Relaxed structures from a DFT study of BiCl3 adsorbed on bare Cu(111)

They can include metastable forms and reference structures, such as a clean host or a free molecule. Learned potentials proposed many of the starting structures, and made any amorphous part.

A slab (BiCl3Cu64), relaxed in r2SCAN+rVV10 with the first 32 atoms held:
68
Lattice="10.07 0 0 -5.035 8.7209 0 0 0 27" pbc="T T F"
Cu 0 1.454 5
Cu 2.518 1.454 5
Cu 5.035 1.454 5
Cu 7.553 1.454 5
Cu -1.259 3.634 5
Cu 1.259 3.634 5
Cu 3.776 3.634 5
Cu 6.294 3.634 5
Cu -2.518 5.814 5
Cu 0 5.814 5
Cu 2.518 5.814 5
Cu 5.035 5.814 5
Cu -3.776 7.994 5
Cu -1.259 7.994 5
Cu 1.259 7.994 5
Cu 3.776 7.994 5
Cu 1.259 0.727 7.056
Cu 3.776 0.727 7.056
Cu 6.294 0.727 7.056
Cu 8.811 0.727 7.056
Cu 0 2.907 7.056
Cu 2.518 2.907 7.056
Cu 5.035 2.907 7.056
Cu 7.553 2.907 7.056
Cu -1.259 5.087 7.056
Cu 1.259 5.087 7.056
Cu 3.776 5.087 7.056
Cu 6.294 5.087 7.056
Cu -2.518 7.267 7.056
Cu 0 7.267 7.056
Cu 2.518 7.267 7.056
Cu 5.035 7.267 7.056
Cu 2.51 0.011 9.1
Cu 5.015 0.01 9.124
Cu 7.511 0.012 9.118
Cu 10.039 0.028 9.092
Cu 1.213 2.179 9.089
Cu 3.76 2.211 9.127
Cu 6.271 2.194 9.125
Cu 8.788 2.201 9.118
Cu -0.031 4.364 9.085
Cu 2.504 4.371 9.087
Cu 5.003 4.372 9.125
Cu 7.543 4.358 9.127
Cu 3.77 6.546 9.094
Cu 6.259 6.54 9.099
Cu -1.284 6.575 9.089
Cu 1.231 6.568 9.091
Cu 7.519 1.442 11.128
Cu 2.462 1.462 11.103
Cu 4.987 1.496 11.141
Cu 1.249 3.592 11.074
Cu 6.295 3.664 11.134
Cu -0.091 5.84 11.078
Cu -2.544 5.859 11.1
Cu 2.514 5.875 11.086
Cu -3.807 8.013 11.102
Cu 3.761 7.993 11.099
Cu -0.013 1.434 11.176
Cu -1.242 3.677 11.24
Cu 3.699 3.673 11.239
Cu 5.023 5.867 11.186
Cu -1.326 8.011 11.192
Cu 1.231 7.968 11.223
Cl 4.962 0.214 13.041
Cl 8.646 2.027 13.036
Cl 5.192 4.334 13.039
Bi 1.198 5.07 13.183

A slab (BiCl3Cu64), relaxed in r2SCAN+rVV10 with the first 32 atoms held:
68
Lattice="10.07 0 0 -5.035 8.7209 0 0 0 27" pbc="T T F"
Cu 0 1.454 5
Cu 2.518 1.454 5
Cu 5.035 1.454 5
Cu 7.553 1.454 5
Cu -1.259 3.634 5
Cu 1.259 3.634 5
Cu 3.776 3.634 5
Cu 6.294 3.634 5
Cu -2.518 5.814 5
Cu 0 5.814 5
Cu 2.518 5.814 5
Cu 5.035 5.814 5
Cu -3.776 7.994 5
Cu -1.259 7.994 5
Cu 1.259 7.994 5
Cu 3.776 7.994 5
Cu 1.259 0.727 7.056
Cu 3.776 0.727 7.056
Cu 6.294 0.727 7.056
Cu 8.811 0.727 7.056
Cu 0 2.907 7.056
Cu 2.518 2.907 7.056
Cu 5.035 2.907 7.056
Cu 7.553 2.907 7.056
Cu -1.259 5.087 7.056
Cu 1.259 5.087 7.056
Cu 3.776 5.087 7.056
Cu 6.294 5.087 7.056
Cu -2.518 7.267 7.056
Cu 0 7.267 7.056
Cu 2.518 7.267 7.056
Cu 5.035 7.267 7.056
Cu 2.497 0.019 9.108
Cu 5.005 0.023 9.139
Cu 7.53 0.012 9.109
Cu 10.05 0.014 9.123
Cu 1.223 2.175 9.115
Cu 3.741 2.203 9.134
Cu 6.276 2.189 9.117
Cu 8.789 2.201 9.109
Cu -0.02 4.378 9.067
Cu 2.509 4.365 9.102
Cu 4.999 4.361 9.107
Cu 7.517 4.363 9.113
Cu 1.236 6.547 9.075
Cu -1.283 6.573 9.088
Cu 3.749 6.578 9.098
Cu 6.269 6.568 9.099
Cu 7.504 1.479 11.132
Cu 1.212 3.615 11.09
Cu -1.271 3.693 11.135
Cu -2.56 5.821 11.099
Cu 5.013 5.843 11.089
Cu -0.086 5.856 11.104
Cu 2.528 5.859 11.092
Cu 1.221 7.963 11.131
Cu 5.012 1.435 11.155
Cu -0.038 1.501 11.161
Cu 2.469 1.48 11.16
Cu 3.695 3.693 11.234
Cu 6.294 3.69 11.168
Cu -3.812 7.973 11.152
Cu -1.284 7.991 11.18
Cu 3.744 7.976 11.179
Cl 2.465 0.044 13.014
Cl 8.747 0.752 12.998
Cl 5.096 2.853 13.003
Bi 1.228 5.116 13.207

A slab (BiCl3Cu64), relaxed in r2SCAN+rVV10 with the first 32 atoms held:
68
Lattice="10.07 0 0 -5.035 8.7209 0 0 0 27" pbc="T T F"
Cu 0 1.454 5
Cu 2.518 1.454 5
Cu 5.035 1.454 5
Cu 7.553 1.454 5
Cu -1.259 3.634 5
Cu 1.259 3.634 5
Cu 3.776 3.634 5
Cu 6.294 3.634 5
Cu -2.518 5.814 5
Cu 0 5.814 5
Cu 2.518 5.814 5
Cu 5.035 5.814 5
Cu -3.776 7.994 5
Cu -1.259 7.994 5
Cu 1.259 7.994 5
Cu 3.776 7.994 5
Cu 1.259 0.727 7.056
Cu 3.776 0.727 7.056
Cu 6.294 0.727 7.056
Cu 8.811 0.727 7.056
Cu 0 2.907 7.056
Cu 2.518 2.907 7.056
Cu 5.035 2.907 7.056
Cu 7.553 2.907 7.056
Cu -1.259 5.087 7.056
Cu 1.259 5.087 7.056
Cu 3.776 5.087 7.056
Cu 6.294 5.087 7.056
Cu -2.518 7.267 7.056
Cu 0 7.267 7.056
Cu 2.518 7.267 7.056
Cu 5.035 7.267 7.056
Cu 2.51 0.003 9.094
Cu 5.01 0.021 9.125
Cu 7.529 0.013 9.125
Cu 10.04 0.03 9.118
Cu 1.221 2.191 9.091
Cu 3.761 2.187 9.087
Cu 6.26 2.179 9.126
Cu 8.793 2.192 9.124
Cu -0.042 4.366 9.09
Cu 2.5 4.385 9.085
Cu 5.014 4.4 9.089
Cu 7.54 4.361 9.1
Cu -1.275 6.571 9.1
Cu 1.257 6.55 9.126
Cu 3.748 6.55 9.119
Cu 6.255 6.554 9.092
Cu 2.462 1.426 11.084
Cu 7.492 1.474 11.141
Cu 1.192 3.699 11.078
Cu 3.808 3.664 11.075
Cu 6.259 3.676 11.102
Cu -2.547 5.831 11.102
Cu -0.05 5.815 11.101
Cu -3.782 8.008 11.099
Cu 1.236 7.978 11.135
Cu 3.77 8.029 11.129
Cu 0.01 1.49 11.222
Cu 4.963 1.501 11.239
Cu -1.305 3.684 11.192
Cu 2.49 5.778 11.24
Cu 5.048 5.834 11.176
Cu -1.309 7.978 11.185
Cl 8.591 2.142 13.04
Cl 3.845 6.761 13.038
Cl 0.102 8.598 13.039
Bi 2.502 2.963 13.184

A slab (BiCl3Cu64), relaxed in r2SCAN+rVV10 with the first 32 atoms held:
68
Lattice="10.07 0 0 -5.035 8.7209 0 0 0 27" pbc="T T F"
Cu 0 1.454 5
Cu 2.518 1.454 5
Cu 5.035 1.454 5
Cu 7.553 1.454 5
Cu -1.259 3.634 5
Cu 1.259 3.634 5
Cu 3.776 3.634 5
Cu 6.294 3.634 5
Cu -2.518 5.814 5
Cu 0 5.814 5
Cu 2.518 5.814 5
Cu 5.035 5.814 5
Cu -3.776 7.994 5
Cu -1.259 7.994 5
Cu 1.259 7.994 5
Cu 3.776 7.994 5
Cu 1.259 0.727 7.056
Cu 3.776 0.727 7.056
Cu 6.294 0.727 7.056
Cu 8.811 0.727 7.056
Cu 0 2.907 7.056
Cu 2.518 2.907 7.056
Cu 5.035 2.907 7.056
Cu 7.553 2.907 7.056
Cu -1.259 5.087 7.056
Cu 1.259 5.087 7.056
Cu 3.776 5.087 7.056
Cu 6.294 5.087 7.056
Cu -2.518 7.267 7.056
Cu 0 7.267 7.056
Cu 2.518 7.267 7.056
Cu 5.035 7.267 7.056
Cu 2.467 0.003 9.102
Cu 5.02 0.024 9.103
Cu 7.528 0.004 9.136
Cu 10.053 0.013 9.142
Cu 1.228 2.194 9.096
Cu 3.771 2.18 9.107
Cu 6.273 2.19 9.09
Cu 8.781 2.196 9.132
Cu -0.021 4.364 9.104
Cu 2.469 4.364 9.109
Cu 5.009 4.395 9.108
Cu 7.547 4.355 9.103
Cu -1.28 6.554 9.058
Cu 1.239 6.582 9.1
Cu 3.755 6.556 9.095
Cu 6.26 6.556 9.103
Cu -0.008 1.44 11.134
Cu 2.507 1.477 11.099
Cu 7.533 1.504 11.126
Cu 3.741 3.653 11.111
Cu 6.248 3.671 11.094
Cu -2.569 5.793 11.087
Cu 0.011 5.828 11.084
Cu 2.475 5.811 11.094
Cu 3.706 8 11.133
Cu -1.307 8.063 11.08
Cu 4.979 1.515 11.175
Cu -1.306 3.693 11.224
Cu 1.265 3.658 11.188
Cu 4.984 5.792 11.183
Cu -3.755 7.999 11.247
Cu 1.186 7.977 11.242
Cl 6.402 0.915 13.026
Cl 0.027 2.724 13.027
Cl 4.809 7.321 13.029
Bi -1.279 6.598 13.2

A slab (BiCl3Cu64), relaxed in r2SCAN+rVV10 with the first 32 atoms held:
68
Lattice="10.07 0 0 -5.035 8.7209 0 0 0 27" pbc="T T F"
Cu 0 1.454 5
Cu 2.518 1.454 5
Cu 5.035 1.454 5
Cu 7.553 1.454 5
Cu -1.259 3.634 5
Cu 1.259 3.634 5
Cu 3.776 3.634 5
Cu 6.294 3.634 5
Cu -2.518 5.814 5
Cu 0 5.814 5
Cu 2.518 5.814 5
Cu 5.035 5.814 5
Cu -3.776 7.994 5
Cu -1.259 7.994 5
Cu 1.259 7.994 5
Cu 3.776 7.994 5
Cu 1.259 0.727 7.056
Cu 3.776 0.727 7.056
Cu 6.294 0.727 7.056
Cu 8.811 0.727 7.056
Cu 0 2.907 7.056
Cu 2.518 2.907 7.056
Cu 5.035 2.907 7.056
Cu 7.553 2.907 7.056
Cu -1.259 5.087 7.056
Cu 1.259 5.087 7.056
Cu 3.776 5.087 7.056
Cu 6.294 5.087 7.056
Cu -2.518 7.267 7.056
Cu 0 7.267 7.056
Cu 2.518 7.267 7.056
Cu 5.035 7.267 7.056
Cu 2.478 0.019 9.084
Cu 4.997 0.019 9.092
Cu 7.517 0.018 9.091
Cu 10.036 0.02 9.086
Cu 1.222 2.207 9.101
Cu 3.737 2.201 9.089
Cu 6.257 2.201 9.091
Cu 8.778 2.201 9.092
Cu -0.029 4.387 9.126
Cu 2.472 4.387 9.126
Cu 4.998 4.384 9.089
Cu 7.516 4.384 9.092
Cu -1.289 6.558 9.101
Cu 1.221 6.553 9.126
Cu 3.734 6.559 9.102
Cu 6.257 6.565 9.084
Cu -0.057 1.464 11.113
Cu 2.481 1.462 11.113
Cu 4.991 1.484 11.127
Cu 7.5 1.483 11.128
Cu -1.334 3.643 11.102
Cu 3.756 3.646 11.103
Cu 6.245 3.656 11.126
Cu -2.587 5.841 11.114
Cu 5.009 5.841 11.113
Cu -3.824 8.021 11.12
Cu -1.317 8.041 11.114
Cu 3.738 8.038 11.113
Cu 1.213 8.054 11.102
Cu 1.214 3.636 11.172
Cu -0.068 5.853 11.172
Cu 2.493 5.851 11.174
Cl -0.573 6.135 13.527
Cl 1.188 3.044 13.567
Cl 2.982 6.164 13.575
Bi 1.211 5.105 15.035

A slab (BiCl3Cu64), relaxed in rev-vdW-DF2 with the first 32 atoms held:
68
Lattice="10.204 0 0 -5.102 8.8369 0 0 0 27.3591" pbc="T T F"
Cu 0 1.473 5.066
Cu 2.551 1.473 5.066
Cu 5.102 1.473 5.066
Cu 7.653 1.473 5.066
Cu -1.276 3.682 5.066
Cu 1.276 3.682 5.066
Cu 3.826 3.682 5.066
Cu 6.378 3.682 5.066
Cu -2.551 5.891 5.066
Cu 0 5.891 5.066
Cu 2.551 5.891 5.066
Cu 5.102 5.891 5.066
Cu -3.826 8.1 5.066
Cu -1.276 8.1 5.066
Cu 1.276 8.1 5.066
Cu 3.826 8.1 5.066
Cu 1.276 0.737 7.15
Cu 3.826 0.737 7.15
Cu 6.378 0.737 7.15
Cu 8.928 0.737 7.15
Cu 0 2.946 7.15
Cu 2.551 2.946 7.15
Cu 5.102 2.946 7.15
Cu 7.653 2.946 7.15
Cu -1.276 5.155 7.15
Cu 1.276 5.155 7.15
Cu 3.826 5.155 7.15
Cu 6.378 5.155 7.15
Cu -2.551 7.364 7.15
Cu 0 7.364 7.15
Cu 2.552 7.364 7.15
Cu 5.102 7.364 7.15
Cu 2.513 0.018 9.204
Cu 5.065 0.018 9.211
Cu 7.62 0.018 9.21
Cu 10.171 0.019 9.206
Cu 1.24 2.236 9.22
Cu 3.789 2.228 9.209
Cu 6.343 2.229 9.21
Cu 8.897 2.229 9.211
Cu -0.027 4.444 9.245
Cu 2.507 4.444 9.245
Cu 5.067 4.441 9.208
Cu 7.618 4.441 9.211
Cu -1.304 6.644 9.22
Cu 1.24 6.638 9.245
Cu 3.786 6.645 9.22
Cu 6.343 6.651 9.204
Cu -1.347 3.69 11.249
Cu 3.808 3.693 11.25
Cu 1.233 8.158 11.25
Cu -0.054 1.482 11.262
Cu 2.517 1.48 11.261
Cu 5.061 1.502 11.276
Cu 7.604 1.501 11.277
Cu 1.234 3.684 11.316
Cu 6.332 3.703 11.276
Cu -2.617 5.916 11.262
Cu -0.065 5.929 11.317
Cu 2.529 5.926 11.318
Cu 5.078 5.917 11.261
Cu -3.871 8.126 11.269
Cu -1.33 8.145 11.262
Cu 3.792 8.142 11.262
Cl 1.209 3.092 13.739
Cl -0.577 6.215 13.7
Cl 3.024 6.239 13.745
Bi 1.227 5.177 15.22

A slab (BiCl3Cu64), relaxed in vdW-DF2 with the first 32 atoms held:
68
Lattice="10.6168 0 0 -5.3084 9.1944 0 0 0 28.4661" pbc="T T F"
Cu 0 1.533 5.271
Cu 2.655 1.533 5.271
Cu 5.308 1.533 5.271
Cu 7.963 1.533 5.271
Cu -1.327 3.831 5.271
Cu 1.327 3.831 5.271
Cu 3.981 3.831 5.271
Cu 6.636 3.831 5.271
Cu -2.655 6.13 5.271
Cu 0 6.13 5.271
Cu 2.655 6.13 5.271
Cu 5.308 6.13 5.271
Cu -3.981 8.428 5.271
Cu -1.327 8.428 5.271
Cu 1.327 8.428 5.271
Cu 3.981 8.428 5.271
Cu 1.327 0.766 7.439
Cu 3.981 0.766 7.439
Cu 6.636 0.766 7.439
Cu 9.289 0.766 7.439
Cu 0 3.065 7.439
Cu 2.655 3.065 7.439
Cu 5.308 3.065 7.439
Cu 7.963 3.065 7.439
Cu -1.327 5.363 7.439
Cu 1.327 5.363 7.439
Cu 3.981 5.363 7.439
Cu 6.636 5.363 7.439
Cu -2.655 7.662 7.439
Cu 0 7.662 7.439
Cu 2.655 7.662 7.439
Cu 5.308 7.662 7.439
Cu 2.629 0.013 9.584
Cu 5.284 0.014 9.586
Cu 7.94 0.014 9.586
Cu 10.595 0.013 9.585
Cu 1.304 2.311 9.588
Cu 3.958 2.311 9.585
Cu 6.612 2.312 9.588
Cu 9.266 2.311 9.586
Cu -0.024 4.611 9.591
Cu 2.631 4.61 9.59
Cu 5.287 4.611 9.585
Cu 7.938 4.611 9.586
Cu -1.351 6.91 9.588
Cu 1.303 6.91 9.591
Cu 3.959 6.91 9.588
Cu 6.612 6.911 9.584
Cu -0.026 1.541 11.737
Cu 2.634 1.54 11.737
Cu 5.286 1.547 11.745
Cu 7.938 1.547 11.745
Cu -1.357 3.841 11.732
Cu 1.305 3.84 11.737
Cu 3.965 3.841 11.731
Cu 6.612 3.844 11.745
Cu -2.684 6.143 11.737
Cu -0.028 6.145 11.74
Cu 2.635 6.144 11.737
Cu 5.291 6.143 11.738
Cu -4.005 8.441 11.745
Cu -1.354 8.447 11.737
Cu 1.303 8.45 11.732
Cu 3.961 8.446 11.737
Cl 1.35 3.141 15.027
Cl -0.582 6.455 15.004
Cl 3.253 6.478 15.028
Bi 1.335 5.361 16.234

The free adsorbate (BiCl3), relaxed in rev-vdW-DF2:
4
BiCl3
Bi -0.723 -0.063 -0.51
Cl 1.276 -1.353 -1.121
Cl 0.333 2.135 -0.217
Cl -0.886 -0.719 1.848

The free adsorbate (BiCl3), relaxed in vdW-DF2:
4
BiCl3
Bi -0.724 -0.063 -0.512
Cl 1.304 -1.391 -1.155
Cl 0.334 2.19 -0.225
Cl -0.914 -0.736 1.891

A slab (BiCl3Cu64), relaxed in rev-vdW-DF2 with the first 32 atoms held:
68
Lattice="10.204 0 0 -5.102 8.8369 0 0 0 27.3591" pbc="T T F"
Cu 0 1.473 5.066
Cu 2.551 1.473 5.066
Cu 5.102 1.473 5.066
Cu 7.653 1.473 5.066
Cu -1.276 3.682 5.066
Cu 1.276 3.682 5.066
Cu 3.826 3.682 5.066
Cu 6.378 3.682 5.066
Cu -2.551 5.891 5.066
Cu 0 5.891 5.066
Cu 2.551 5.891 5.066
Cu 5.102 5.891 5.066
Cu -3.826 8.1 5.066
Cu -1.276 8.1 5.066
Cu 1.276 8.1 5.066
Cu 3.826 8.1 5.066
Cu 1.276 0.737 7.15
Cu 3.826 0.737 7.15
Cu 6.378 0.737 7.15
Cu 8.928 0.737 7.15
Cu 0 2.946 7.15
Cu 2.551 2.946 7.15
Cu 5.102 2.946 7.15
Cu 7.653 2.946 7.15
Cu -1.276 5.155 7.15
Cu 1.276 5.155 7.15
Cu 3.826 5.155 7.15
Cu 6.378 5.155 7.15
Cu -2.551 7.364 7.15
Cu 0 7.364 7.15
Cu 2.552 7.364 7.15
Cu 5.102 7.364 7.15
Cu 2.533 0.017 9.226
Cu 7.633 0.01 9.227
Cu 10.187 0.012 9.241
Cu 1.243 2.2 9.233
Cu 6.364 2.216 9.236
Cu 8.91 2.227 9.226
Cu -0.017 4.435 9.186
Cu 2.547 4.422 9.22
Cu 5.069 4.416 9.226
Cu 7.619 4.418 9.229
Cu 1.255 6.63 9.194
Cu -1.295 6.657 9.209
Cu 3.802 6.664 9.216
Cu 6.357 6.653 9.217
Cu 5.075 0.022 9.257
Cu 3.795 2.231 9.254
Cu 1.232 3.655 11.235
Cu -2.589 5.895 11.245
Cu 2.568 5.937 11.242
Cu 5.085 5.917 11.235
Cu 5.084 1.448 11.299
Cu -0.032 1.519 11.303
Cu 2.509 1.498 11.302
Cu 7.608 1.496 11.275
Cu -1.283 3.738 11.278
Cu 6.385 3.738 11.313
Cu -0.085 5.931 11.258
Cu -3.859 8.075 11.295
Cu -1.294 8.094 11.324
Cu 1.243 8.067 11.274
Cu 3.798 8.078 11.324
Cu 3.745 3.741 11.379
Cl 2.501 0.042 13.172
Cl 8.877 0.763 13.156
Cl 5.163 2.89 13.159
Bi 1.257 5.163 13.373

A slab (BiCl3Cu64), relaxed in vdW-DF2 with the first 32 atoms held:
68
Lattice="10.6168 0 0 -5.3084 9.1944 0 0 0 28.4661" pbc="T T F"
Cu 0 1.533 5.271
Cu 2.655 1.533 5.271
Cu 5.308 1.533 5.271
Cu 7.963 1.533 5.271
Cu -1.327 3.831 5.271
Cu 1.327 3.831 5.271
Cu 3.981 3.831 5.271
Cu 6.636 3.831 5.271
Cu -2.655 6.13 5.271
Cu 0 6.13 5.271
Cu 2.655 6.13 5.271
Cu 5.308 6.13 5.271
Cu -3.981 8.428 5.271
Cu -1.327 8.428 5.271
Cu 1.327 8.428 5.271
Cu 3.981 8.428 5.271
Cu 1.327 0.766 7.439
Cu 3.981 0.766 7.439
Cu 6.636 0.766 7.439
Cu 9.289 0.766 7.439
Cu 0 3.065 7.439
Cu 2.655 3.065 7.439
Cu 5.308 3.065 7.439
Cu 7.963 3.065 7.439
Cu -1.327 5.363 7.439
Cu 1.327 5.363 7.439
Cu 3.981 5.363 7.439
Cu 6.636 5.363 7.439
Cu -2.655 7.662 7.439
Cu 0 7.662 7.439
Cu 2.655 7.662 7.439
Cu 5.308 7.662 7.439
Cu 0.005 0.001 9.619
Cu 2.655 0.007 9.598
Cu 5.295 0.02 9.627
Cu -1.325 2.301 9.591
Cu 1.309 2.278 9.613
Cu 3.964 2.312 9.642
Cu 6.638 2.292 9.612
Cu 0.008 4.606 9.556
Cu 2.668 4.591 9.597
Cu 5.286 4.575 9.603
Cu 7.937 4.579 9.588
Cu -3.982 6.916 9.578
Cu -1.312 6.91 9.591
Cu 1.327 6.875 9.565
Cu 3.968 6.928 9.589
Cu 2.657 9.192 9.597
Cu 7.933 1.546 11.713
Cu 1.293 3.769 11.713
Cu -1.315 3.877 11.701
Cu -2.661 6.11 11.684
Cu 5.327 6.14 11.676
Cu 2.714 6.184 11.722
Cu -3.99 8.36 11.745
Cu 1.32 8.376 11.7
Cu 2.634 1.55 11.754
Cu 5.325 1.463 11.756
Cu -0.008 1.576 11.752
Cu 3.89 3.898 11.846
Cu 6.694 3.892 11.776
Cu -0.063 6.15 11.774
Cu -1.301 8.389 11.776
Cu 3.984 8.375 11.783
Cl 2.632 0.026 13.699
Cl 9.26 0.78 13.684
Cl 5.413 2.982 13.677
Bi 1.399 5.325 13.913
